Relaxed crystal structures

PtSi2 (Pnnm), relaxed in r2SCAN:
{"group": "Pnnm", "cell": {"a": 6.05, "b": 5.621, "c": 2.821}, "sites": [["Pt", "2a", 0, 0, 0], ["Si", "4g", 0.3773, 0.1629, 0]]}

PtSi2 (Cmce), relaxed in r2SCAN:
{"group": "Cmce", "cell": {"a": 11.13, "b": 5.775, "c": 5.773}, "sites": [["Pt", "8d", 0.1248, 0, 0], ["Si", "8f", 0, 0.3536, 0.1469], ["Si", "8e", 0.25, 0.2544, 0.25]]}

PtSi2 (P21/c), relaxed in r2SCAN:
{"group": "P2_1/c", "cell": {"a": 5.969, "b": 5.516, "c": 6.395, "beta": 114.21}, "sites": [["Pt", "4e", 0.2456, 0.0086, 0.1889], ["Si", "4e", 0.0421, 0.1699, 0.4142], ["Si", "4e", 0.5153, 0.2748, 0.5049]]}
